Relaxed surfaces of Sc2Ti3Si4 (P21/c)

Miller indices refer to the conventional cell with roughly a = 6.9 Å, b = 6.9 Å, c = 6.7 Å, beta = 109.0°. A slab's termination, or an adsorbate's site, needn't be the most stable one. Unless it was free, the lattice is the bulk crystal's, which may come from another functional.

A (100) slab (8 Sc, 16 Si and 12 Ti atoms), relaxed in RPBE:
36
Lattice="6.7139 0 0 0 6.9167 0 0 0 26.9468" pbc="T T F"
Si 0.152 0.155 7.523
Si 3.509 3.303 7.523
Sc 1.195 4.592 8.193
Sc 4.552 5.783 8.193
Ti 2.192 1.309 8.54
Ti 5.549 2.149 8.54
Si 5.863 4.313 10.109
Si 2.506 6.062 10.109
Ti 6.713 0.003 10.232
Ti 3.356 3.456 10.232
Si 4.216 0.876 10.263
Si 0.859 2.582 10.263
Ti 1.157 4.697 11.797
Ti 4.514 5.678 11.797
Sc 2.224 1.188 12.229
Sc 5.581 2.271 12.229
Si 3.344 3.693 12.948
Si 6.701 6.682 12.948
Si 4.488 0.235 13.999
Si 1.131 3.223 13.999
Sc 5.608 4.646 14.718
Sc 2.251 5.729 14.718
Ti 6.675 1.239 15.15
Ti 3.318 2.219 15.15
Ti 1.119 3.461 16.715
Si 3.617 4.335 16.684
Si 0.26 6.04 16.684
Ti 4.476 6.914 16.715
Si 1.969 0.854 16.838
Si 5.326 2.604 16.838
Ti 5.64 4.768 18.406
Ti 2.283 5.607 18.406
Sc 6.637 1.133 18.753
Sc 3.28 2.325 18.753
Si 0.966 3.613 19.424
Si 4.323 6.762 19.424

A (100) slab with H added as an adsorbate (1 H, 8 Sc, 16 Si and 12 Ti atoms), relaxed in RPBE with the first 24 atoms held:
37
Lattice="6.7139 0 0 0 6.9167 0 0 0 26.9468" pbc="T T F"
Si 0.152 0.155 6.273
Si 3.509 3.303 6.273
Sc 1.195 4.592 6.943
Sc 4.552 5.783 6.943
Ti 2.192 1.309 7.29
Ti 5.549 2.149 7.29
Si 5.863 4.313 8.859
Si 2.506 6.062 8.859
Ti 6.713 0.003 8.982
Si 4.216 0.876 9.013
Si 0.859 2.582 9.013
Ti 3.356 3.456 8.982
Ti 1.157 4.697 10.547
Ti 4.514 5.678 10.547
Sc 2.224 1.188 10.979
Sc 5.581 2.271 10.979
Si 3.344 3.693 11.698
Si 6.701 6.682 11.698
Si 4.488 0.235 12.749
Si 1.131 3.223 12.749
Sc 5.608 4.646 13.468
Sc 2.251 5.729 13.468
Ti 6.675 1.239 13.9
Ti 3.318 2.219 13.9
Si 3.614 4.337 15.359
Ti 1.127 3.459 15.471
Si 0.265 6.027 15.481
Ti 4.471 6.902 15.481
Si 1.981 0.838 15.591
Si 5.328 2.612 15.576
Ti 5.524 4.758 17.21
Ti 2.397 5.55 17.194
Sc 6.666 1.153 17.5
Sc 3.275 2.414 17.493
Si 0.905 3.632 18.141
H 3.819 4.349 18.066
Si 4.353 -0.001 18.151

A (100) slab with H added as an adsorbate (1 H, 8 Sc, 16 Si and 12 Ti atoms), relaxed in RPBE with the first 24 atoms held:
37
Lattice="6.7139 0 0 0 6.9167 0 0 0 26.9468" pbc="T T F"
Si 0.152 0.155 6.273
Si 3.509 3.303 6.273
Sc 1.195 4.592 6.943
Sc 4.552 5.783 6.943
Ti 2.192 1.309 7.29
Ti 5.549 2.149 7.29
Si 5.863 4.313 8.859
Si 2.506 6.062 8.859
Ti 6.713 0.003 8.982
Si 4.216 0.876 9.013
Si 0.859 2.582 9.013
Ti 3.356 3.456 8.982
Ti 1.157 4.697 10.547
Ti 4.514 5.678 10.547
Sc 2.224 1.188 10.979
Sc 5.581 2.271 10.979
Si 3.344 3.693 11.698
Si 6.701 6.682 11.698
Si 4.488 0.235 12.749
Si 1.131 3.223 12.749
Sc 5.608 4.646 13.468
Sc 2.251 5.729 13.468
Ti 6.675 1.239 13.9
Ti 3.318 2.219 13.9
Si 3.618 4.352 15.433
Ti 4.471 0.019 15.479
Si 5.32 2.617 15.502
Ti 1.109 3.469 15.493
Si 0.245 6.046 15.485
Si 1.954 0.874 15.607
Ti 5.628 4.652 17.239
Ti 2.314 5.655 17.161
Sc 6.565 1.321 17.528
Sc 3.359 2.338 17.52
H 5.184 3.023 18.214
Si 1.107 3.669 18.173
Si 4.377 6.743 18.159
